Relaxed surfaces of WO6Mo (P21)

Miller indices refer to the conventional cell with roughly a = 5.3 Å, b = 5.2 Å, c = 7.6 Å, beta = 92.0°. A slab's termination, or an adsorbate's site, needn't be the most stable one. Unless it was free, the lattice is the bulk crystal's, which may come from another functional.

A (102) slab (8 Mo, 48 O and 8 W atoms), relaxed in r2SCAN+rVV10:
64
Lattice="5.0586 0 0 0 13.2697 0 0 0 26.0496" pbc="T T F"
O 1.64 0.841 6.768
O 0.843 7.438 6.811
O 4.331 11.557 7.746
O 3.251 4.958 7.787
O 4.7 2.595 7.92
O 2.885 9.197 7.867
W 1.075 1.49 8.231
Mo 1.437 8.108 8.229
Mo 3.763 10.537 8.937
O 2.346 2.534 8.963
W 3.768 3.923 9.015
O 0.207 9.175 8.951
O 0.711 0.172 9.356
O 1.8 6.825 9.385
O 0.249 4.706 9.604
O 2.318 11.344 9.559
O 4.833 11.233 10.448
O 2.76 4.618 10.469
O 4.37 2.388 10.725
O 3.221 9.023 10.7
W 1.274 5.612 11.038
O 2.773 0.188 11.056
O 4.81 6.82 11.113
Mo 1.149 12.23 11.051
O 0.241 0.139 12.017
Mo 3.68 1.426 11.985
O 2.298 6.78 12.011
W 3.793 8.07 12.028
O 0.749 4.552 12.325
O 1.787 11.185 12.282
O 2.339 2.413 12.577
O 0.172 9.051 12.606
O 2.701 8.905 13.444
O 4.868 2.273 13.472
O 3.278 0.134 13.724
O 4.317 6.771 13.768
O 2.77 4.547 14.033
W 1.263 9.887 14.021
O 4.827 11.176 14.039
Mo 1.151 3.26 14.065
O 2.281 11.136 14.937
O 0.244 4.499 14.993
Mo 3.679 5.726 14.999
W 3.804 12.344 15.012
O 1.841 2.299 15.325
O 0.692 8.933 15.35
O 0.23 0.069 15.58
O 2.303 6.723 15.602
O 2.778 13.251 16.446
O 4.847 6.612 16.49
O 3.24 4.515 16.693
O 4.33 11.131 16.665
W 1.239 0.764 17.034
O 4.876 2.152 17.086
Mo 1.234 7.42 17.113
O 2.736 8.781 17.099
W 3.605 3.196 17.818
Mo 3.966 9.848 17.821
O 2.171 2.091 18.13
O 0.356 8.76 18.182
O 1.802 6.399 18.304
O 0.722 12.998 18.263
O 3.373 10.519 19.238
O 4.169 3.846 19.282

A (10-2) slab (8 Mo, 48 O and 8 W atoms), relaxed in r2SCAN+rVV10:
64
Lattice="5.0586 0 0 0 12.7062 0 0 0 27.633" pbc="T T F"
O 3.906 10.233 7.236
O 3.832 3.925 7.275
O 0.773 6.248 8.307
O 1.929 12.624 8.291
O 4.916 1.693 8.737
Mo 3.859 3.19 8.78
O 2.821 8.047 8.779
W 3.881 9.533 8.781
O 2.208 2.605 9.173
O 0.486 8.94 9.194
Mo 1.348 0.809 9.573
W 1.3 7.167 9.62
O 4.403 4.364 9.985
O 3.348 10.751 9.954
O 2.394 6.006 10.502
O 0.328 12.354 10.461
O 2.872 0.565 10.796
O 4.896 6.873 10.819
O 0.8 2.188 11.426
O 1.899 8.55 11.443
W 3.908 5.534 11.695
Mo 3.761 11.946 11.68
O 2.803 3.971 12.094
O 4.946 10.304 12.067
O 2.404 11.106 12.425
O 0.295 4.718 12.451
W 1.355 3.077 12.801
Mo 1.237 9.398 12.79
O 4.397 0.141 13.017
O 3.373 6.495 13.051
O 0.328 8.121 13.647
O 2.377 1.801 13.651
O 4.906 2.642 13.982
O 2.858 9.028 13.986
O 1.868 4.302 14.616
O 0.844 10.654 14.582
W 3.884 1.366 14.832
Mo 3.767 7.751 14.843
O 4.933 6.043 15.208
O 2.824 12.431 15.182
O 0.274 0.472 15.539
O 2.416 6.845 15.566
W 1.378 11.615 15.938
Mo 1.232 5.203 15.953
O 3.329 2.255 16.207
O 4.428 8.599 16.19
O 0.343 3.878 16.837
O 2.367 10.276 16.814
O 4.923 11.143 17.131
O 2.857 4.796 17.172
O 1.873 0.079 17.648
O 0.818 6.399 17.679
W 3.829 9.983 18.013
Mo 3.877 3.634 18.06
O 3.016 8.209 18.439
O 4.737 1.838 18.46
Mo 1.33 1.253 18.853
O 2.387 2.75 18.896
W 1.352 7.616 18.852
O 0.292 9.102 18.854
O 4.458 4.525 19.342
O 3.302 10.901 19.326
O 1.303 0.518 20.358
O 1.377 6.917 20.397

A (102) slab (12 Mo, 72 O and 12 W atoms), relaxed in r2SCAN+rVV10 with the first 32 atoms held:
96
Lattice="5.0586 0 0 0 13.2697 0 0 0 32.0966" pbc="T T F"
O 2.736 8.931 13.417
O 4.831 2.318 13.451
O 3.316 0.119 13.721
O 4.275 6.754 13.739
W 1.303 9.881 14.04
Mo 1.136 3.251 14.077
O 2.785 4.479 14.077
O 4.834 11.129 14.117
O 0.256 4.499 14.996
Mo 3.665 5.727 14.996
O 2.305 11.119 14.956
W 3.832 12.367 15.033
O 1.746 2.224 15.334
O 0.787 8.859 15.352
O 2.302 6.66 15.622
O 0.206 0.047 15.656
O 2.736 13.223 16.44
O 4.831 6.609 16.474
O 3.316 4.411 16.745
O 4.275 11.046 16.762
W 1.303 0.903 17.064
O 4.834 2.151 17.141
Mo 1.136 7.542 17.101
O 2.785 8.771 17.101
O 2.305 2.14 17.98
O 0.256 8.791 18.019
Mo 3.665 10.019 18.02
W 3.832 3.389 18.056
O 1.746 6.516 18.358
O 0.787 13.151 18.376
O 2.302 10.952 18.646
O 0.206 4.339 18.68
O 1.645 0.833 6.765
O 0.847 7.464 6.799
O 3.279 4.974 7.773
O 4.32 11.587 7.757
O 4.705 2.595 7.911
O 2.898 9.21 7.863
W 1.083 1.494 8.224
Mo 1.444 8.125 8.22
O 2.349 2.553 8.941
O 0.224 9.206 8.941
Mo 3.765 10.549 8.94
W 3.782 3.933 9.002
O 0.727 0.186 9.365
O 1.8 6.836 9.369
O 0.265 4.699 9.602
O 2.313 11.339 9.575
O 2.775 4.631 10.454
O 4.831 11.256 10.456
O 4.35 2.397 10.714
O 3.255 9.036 10.685
W 1.289 5.617 11.033
O 2.788 0.171 11.058
O 4.819 6.814 11.099
Mo 1.153 12.239 11.062
O 0.255 0.167 12.018
Mo 3.678 1.432 11.976
O 2.305 6.802 11.989
W 3.819 8.078 12.014
O 0.783 4.562 12.332
O 1.762 11.194 12.311
O 2.314 2.38 12.58
O 0.2 9.033 12.617
O 2.729 4.237 19.479
O 4.843 10.889 19.516
O 4.291 2.076 19.785
O 3.312 8.707 19.765
W 1.29 5.192 20.083
O 4.834 6.468 20.108
Mo 1.149 11.838 20.12
O 2.784 13.103 20.078
Mo 3.682 1.031 21.035
O 2.29 6.455 20.998
O 0.259 13.098 21.039
W 3.819 7.652 21.064
O 0.726 4.233 21.411
O 1.821 10.872 21.383
O 2.302 2.014 21.641
O 0.246 8.638 21.642
O 4.843 1.931 22.521
O 2.794 8.571 22.494
O 4.329 6.434 22.728
O 3.257 13.084 22.732
W 1.252 9.337 23.095
Mo 1.235 2.72 23.157
O 2.753 4.064 23.155
O 4.878 10.716 23.155
Mo 3.973 5.144 23.877
W 3.612 11.776 23.872
O 0.369 4.06 24.233
O 2.176 10.674 24.186
O 1.791 1.683 24.339
O 0.75 8.295 24.324
O 3.377 5.806 25.297
O 4.174 12.437 25.332
